Relaxed crystal structures

BaTeSe2 (P-421m), relaxed in r2SCAN+rVV10:
{"group": "P-42_1m", "cell": {"a": 7.524, "c": 4.177}, "sites": [["Ba", "2a", 0, 0, 0], ["Te", "2c", 0, 0.5, 0.1267], ["Se", "4e", 0.1955, 0.6955, 0.4952]]}

Cs2NiTe3 (Cmcm), relaxed in r2SCAN+rVV10:
{"group": "Cmcm", "cell": {"a": 11.354, "b": 9.246, "c": 8.953}, "sites": [["Cs", "8g", 0.2902, 0.9336, 0.25], ["Ni", "4a", 0, 0, 0], ["Te", "4c", 0, 0.1231, 0.25], ["Te", "8f", 0, 0.7477, 0.0906]]}

Cs2NiTe3 (P21/m), relaxed in r2SCAN+rVV10:
{"group": "P2_1/m", "cell": {"a": 7.133, "b": 8.725, "c": 7.561, "beta": 100.84}, "sites": [["Cs", "2e", 0.2423, 0.25, 0.5955], ["Cs", "2e", 0.6993, 0.25, 0.2192], ["Ni", "2a", 0, 0, 0], ["Te", "2e", 0.1781, 0.25, 0.0661], ["Te", "4f", 0.7687, 0.0858, 0.7352]]}

Cs2NiTeS2 (P21/m), relaxed in r2SCAN+rVV10:
{"group": "P2_1/m", "cell": {"a": 7.009, "b": 7.847, "c": 7.377, "beta": 107.21}, "sites": [["Cs", "2e", 0.3412, 0.25, 0.6441], ["Cs", "2e", 0.7765, 0.25, 0.2618], ["Ni", "2a", 0, 0, 0], ["Te", "2e", 0.2282, 0.25, 0.1109], ["S", "4f", 0.8437, 0.1107, 0.7293]]}

Cs2NiTe2S (P-1), relaxed in r2SCAN+rVV10:
{"group": "P-1", "cell": {"a": 7.05, "b": 8.259, "c": 7.578, "alpha": 88.75, "beta": 106.16, "gamma": 76.32}, "sites": [["Cs", "2i", 0.3189, 0.1787, 0.6386], ["Cs", "2i", 0.7358, 0.2958, 0.2318], ["Ni", "1a", 0, 0, 0], ["Ni", "1c", 0, 0.5, 0], ["Te", "2i", 0.2189, 0.2068, 0.1017], ["Te", "2i", 0.7856, 0.4316, 0.7164], ["S", "2i", 0.8526, 0.1175, 0.7196]]}

Cs2NiTe2S (P1), relaxed in r2SCAN+rVV10:
{"group": "P1", "cell": {"a": 7.202, "b": 8.28, "c": 7.506, "alpha": 89.84, "beta": 105.14, "gamma": 72.02}, "sites": [["Cs", "1a", 0.319, 0.179, 0.639], ["Cs", "1a", 0.7591, 0.821, 0.4038], ["Cs", "1a", 0.702, 0.316, 0.236], ["Cs", "1a", 0.2878, 0.6778, 0.791], ["Ni", "1a", 0.004, -0.0127, -0.0137], ["Ni", "1a", 0.0119, 0.4854, 0.0373], ["Te", "1a", 0.2219, 0.1753, 0.108], ["Te", "1a", 0.7892, 0.7914, 0.9207], ["Te", "1a", 0.807, 0.4413, 0.7369], ["S", "1a", 0.8496, 0.1264, 0.7173], ["Te", "1a", 0.2233, 0.8276, 0.2819], ["S", "1a", 0.1947, 0.5309, 0.2975]]}

Cs2NiSiTe4 (C2/c), relaxed in r2SCAN+rVV10:
{"group": "C2/c", "cell": {"a": 8.597, "b": 13.414, "c": 14.083, "beta": 131.1}, "sites": [["Cs", "8f", 0.9481, 0.3693, 0.0822], ["Ni", "4a", 0, 0, 0], ["Si", "4e", 0, -0.0116, 0.25], ["Te", "8f", 0.196, 0.0921, 0.2085], ["Te", "8f", 0.8576, 0.8816, 0.0628]]}

Cs8BaNi5Te10 (Cm), relaxed in r2SCAN+rVV10:
{"group": "Im", "cell": {"a": 11.345, "b": 8.324, "c": 19.214, "beta": 109.04}, "sites": [["Ni", "2a", 0, 0, 0], ["Ni", "2a", 0.0003, 0, 0.2005], ["Ni", "2a", -0.0249, 0, 0.3977], ["Ni", "2a", -0.0207, 0, 0.5975], ["Ni", "2a", -0.0139, 0, 0.7968], ["Te", "4b", -0.0022, 0.1993, 0.1], ["Te", "4b", -0.0187, 0.1959, 0.2972], ["Te", "4b", -0.0229, 0.202, 0.4989], ["Te", "4b", -0.0223, 0.2015, 0.6956], ["Te", "4b", -0.0058, 0.1933, 0.8987], ["Ba", "2a", 0.2743, 0, 0.0892], ["Cs", "2a", 0.2773, 0, 0.4353], ["Cs", "2a", 0.2801, 0, 0.6509], ["Cs", "2a", 0.2835, 0, 0.8586], ["Cs", "2a", 0.6955, 0, 0.1384], ["Cs", "2a", 0.677, 0, 0.333], ["Cs", "2a", 0.6839, 0, 0.5336], ["Cs", "2a", 0.6919, 0, 0.7403], ["Cs", "2a", 0.6915, 0, 0.9392]]}

Cs3TlNi2Te4 (Cmcm), relaxed in r2SCAN:
{"group": "Cmcm", "cell": {"a": 8.531, "b": 10.723, "c": 15.496}, "sites": [["Ni", "4a", 0, 0, 0], ["Ni", "4c", 0, 0.0114, 0.25], ["Te", "16h", 0.1931, 0.0024, 0.1251], ["Tl", "4c", 0, 0.2567, 0.25], ["Cs", "4c", 0, 0.6981, 0.25], ["Cs", "8f", 0, 0.3009, 0.0071]]}

Cs3TlNi2Te3S (P21), relaxed in r2SCAN:
{"group": "P2_1", "cell": {"a": 6.609, "b": 15.041, "c": 6.927, "beta": 103.18}, "sites": [["Ni", "2a", 0.0058, 0.005, -0.0107], ["Ni", "2a", 0.0221, 0.2425, 0.9921], ["S", "2a", 0.1862, 0.1219, 0.143], ["Te", "2a", 0.7882, 0.1269, 0.7963], ["Te", "2a", 0.2061, 0.3754, 0.1995], ["Te", "2a", 0.8093, 0.3731, 0.8209], ["Tl", "2a", 0.3135, 0.2579, 0.7843], ["Cs", "2a", 0.7148, 0.2548, 0.3139], ["Cs", "2a", 0.2591, 0.021, 0.6357], ["Cs", "2a", 0.332, 0.5046, 0.736]]}

Cs4Ni2Te5S (P1), relaxed in r2SCAN+rVV10:
{"group": "P1", "cell": {"a": 7.245, "b": 8.461, "c": 7.605, "alpha": 89.58, "beta": 105.62, "gamma": 75.52}, "sites": [["Cs", "1a", 0.305, 0.182, 0.63], ["Cs", "1a", 0.7138, 0.8135, 0.3745], ["Cs", "1a", 0.7028, 0.293, 0.2148], ["Cs", "1a", 0.2642, 0.6957, 0.789], ["Ni", "1a", -0.0316, 0.0078, -0.0413], ["Ni", "1a", -0.0322, 0.5004, -0.0135], ["Te", "1a", 0.1771, 0.2097, 0.0709], ["Te", "1a", 0.7638, 0.7962, 0.8885], ["Te", "1a", 0.7581, 0.4383, 0.7028], ["S", "1a", 0.8202, 0.131, 0.6895], ["Te", "1a", 0.1887, 0.5436, 0.2779], ["Te", "1a", 0.1662, 0.8843, 0.2684]]}

Cs4Ni2Te5S (Pm), relaxed in r2SCAN+rVV10:
{"group": "Pm", "cell": {"a": 7.024, "b": 8.461, "c": 7.452, "beta": 100.92}, "sites": [["Cs", "1a", 0, 0, 0], ["Cs", "1a", 0.4647, 0, 0.632], ["Cs", "1b", 0.1244, 0.5, 0.211], ["Cs", "1b", 0.5529, 0.5, 0.7967], ["Ni", "2c", 0.7701, 0.265, 0.4053], ["Te", "1a", 0.9412, 0, 0.4676], ["Te", "2c", 0.0199, 0.3322, 0.6734], ["Te", "2c", 0.5256, 0.1683, 0.1461], ["S", "1b", 0.6352, 0.5, 0.3372]]}

Cs4Ni2Te5S (C2), relaxed in r2SCAN+rVV10:
{"group": "C2", "cell": {"a": 12.766, "b": 8.965, "c": 9.199, "beta": 118.83}, "sites": [["Cs", "4c", 0.2158, 0, 0.7095], ["Cs", "4c", 0.2173, 0.0307, 0.2272], ["Ni", "4c", 0.0109, 0.5041, 0.8204], ["Te", "2a", 0, 0.7054, 0], ["Te", "4c", 0.0235, 0.287, 0.3642], ["Te", "4c", 0.0323, 0.7176, 0.3712], ["S", "2a", 0, 0.3496, 0]]}
